Relaxed surfaces of GeNb2Mo2S8 (P21/c)

Miller indices refer to the conventional cell with roughly a = 6.5 Å, b = 5.7 Å, c = 13.9 Å, beta = 103.6°. A slab's termination, or an adsorbate's site, needn't be the most stable one. Unless it was free, the lattice is the bulk crystal's, which may come from another functional.

A (001) slab (4 Ge, 8 Mo, 8 Nb and 32 S atoms), relaxed in r2SCAN+rVV10:
52
Lattice="8.6316 0 0 1.2484 8.5409 0 0 0 28.2494" pbc="T T F"
Ge 8.025 3.244 7.799
S 1.888 0.376 9.182
S 7.357 1.38 9.162
S 4.296 2.438 9.206
S 1.355 3.585 9.188
S 6.755 4.724 9.173
S 3.678 5.706 9.199
S 9.272 6.743 9.197
S 6.224 7.851 9.198
Nb 8.056 3.221 10.748
Nb 4.905 4.239 10.742
Nb 1.282 8.525 10.736
Mo 5.54 1.063 10.758
Mo 2.462 2.134 10.758
Mo 1.849 5.353 10.764
Mo 7.435 6.46 10.752
Nb 4.376 7.479 10.756
S 1.881 0.387 12.334
S 7.38 1.443 12.304
S 4.303 2.436 12.311
S 1.271 3.57 12.306
S 6.812 4.67 12.295
S 3.676 5.701 12.336
S 9.252 6.725 12.318
S 6.232 7.846 12.321
Ge 0.007 0.014 14.128
Ge 4.933 4.257 14.121
S 3.669 0.7 15.944
S 0.637 1.834 15.939
S 6.191 2.827 15.946
S 3.059 3.883 15.915
S 8.588 4.965 15.928
S 5.568 6.086 15.931
S 2.513 7.11 15.914
S 8.008 8.141 15.954
Nb 0.035 0.032 17.507
Nb 5.515 1.049 17.501
Mo 2.478 2.136 17.492
Mo 8.032 3.208 17.492
Nb 4.907 4.286 17.513
Nb 1.812 5.332 17.494
Mo 7.385 6.351 17.498
Mo 4.34 7.458 17.485
S 0.644 1.832 19.044
S 2.511 7.106 19.05
S 3.585 0.686 19.062
S 6.215 2.89 19.087
S 3.052 3.894 19.068
S 8.596 4.961 19.051
S 5.548 6.068 19.053
S 8.065 8.088 19.076
Ge 5.546 1.026 20.451

A (001) slab (8 Ge, 16 Mo, 16 Nb and 64 S atoms), relaxed in r2SCAN+rVV10 with the first 54 atoms held:
104
Lattice="8.6316 0 0 1.2484 8.5409 0 0 0 41.7188" pbc="T T F"
Ge 0 0 14.125
Ge 4.94 4.27 14.125
S 3.65 0.691 15.929
S 0.631 1.823 15.937
S 6.201 2.835 15.924
S 3.066 3.867 15.928
S 8.59 4.961 15.929
S 5.571 6.093 15.937
S 2.509 7.106 15.924
S 8.006 8.138 15.928
Nb 8.632 0.022 17.51
Nb 5.508 1.052 17.474
Mo 2.458 2.103 17.495
Mo 8.033 3.191 17.49
Nb 4.941 4.292 17.51
Nb 1.816 5.322 17.474
Mo 7.398 6.374 17.495
Mo 4.341 7.462 17.49
S 3.635 0.689 19.047
S 8.575 4.959 19.047
S 0.626 1.808 19.055
S 6.199 2.845 19.056
S 3.076 3.865 19.06
S 5.566 6.078 19.055
S 2.508 7.115 19.056
S 8.016 8.135 19.06
Ge 5.529 1.049 20.859
Ge 1.838 5.32 20.859
S 1.801 0.29 22.664
S 7.424 1.41 22.672
S 4.292 2.504 22.659
S 1.168 3.524 22.663
S 6.741 4.561 22.664
S 3.733 5.68 22.672
S 9.232 6.775 22.659
S 6.108 7.794 22.663
Nb 5.551 1.047 24.245
Nb 2.427 2.077 24.209
Mo 7.966 3.177 24.229
Mo 4.909 4.265 24.224
Nb 1.859 5.317 24.245
Nb 7.367 6.347 24.209
Mo 4.275 7.448 24.229
Mo 9.849 8.536 24.224
S 1.797 0.276 25.781
S 7.409 1.407 25.79
S 4.301 2.501 25.79
S 1.167 3.534 25.795
S 6.737 4.546 25.781
S 3.717 5.678 25.79
S 9.241 6.772 25.79
S 6.107 7.804 25.795
Ge 2.427 2.098 27.594
Ge 7.367 6.369 27.594
Ge 8.024 3.243 7.8
S 1.889 0.378 9.18
S 7.356 1.38 9.165
S 4.297 2.438 9.207
S 1.354 3.583 9.19
S 6.754 4.721 9.177
S 3.678 5.706 9.2
S 9.271 6.743 9.199
S 6.224 7.852 9.198
Nb 4.902 4.239 10.744
Nb 1.284 8.526 10.736
Mo 5.539 1.063 10.76
Mo 2.463 2.134 10.759
Nb 8.056 3.219 10.753
Mo 1.849 5.352 10.764
Mo 7.432 6.46 10.753
Nb 4.376 7.481 10.755
S 1.882 0.387 12.335
S 7.38 1.439 12.308
S 4.303 2.437 12.315
S 1.273 3.569 12.308
S 6.809 4.671 12.298
S 3.675 5.705 12.334
S 9.251 6.724 12.317
S 6.229 7.846 12.323
S 3.692 0.664 29.385
S 0.558 1.697 29.421
S 6.094 2.799 29.411
S 3.064 3.932 29.404
S 8.619 4.93 29.411
S 5.485 5.981 29.384
S 2.387 7.063 29.396
S 7.996 8.186 29.402
Mo 5.518 1.016 30.954
Nb 2.465 2.13 30.974
Nb 7.943 3.15 30.966
Mo 4.904 4.234 30.96
Mo 1.828 5.306 30.959
Nb 7.332 6.383 30.982
Nb 4.24 7.428 30.964
Mo 9.815 8.45 30.966
S 3.689 0.662 32.519
S 0.613 1.648 32.542
S 6.013 2.786 32.529
S 3.071 3.931 32.512
S 5.478 5.99 32.539
S 2.392 7.058 32.52
S 7.976 8.166 32.52
S 8.643 4.989 32.554
Ge 7.975 3.126 33.919
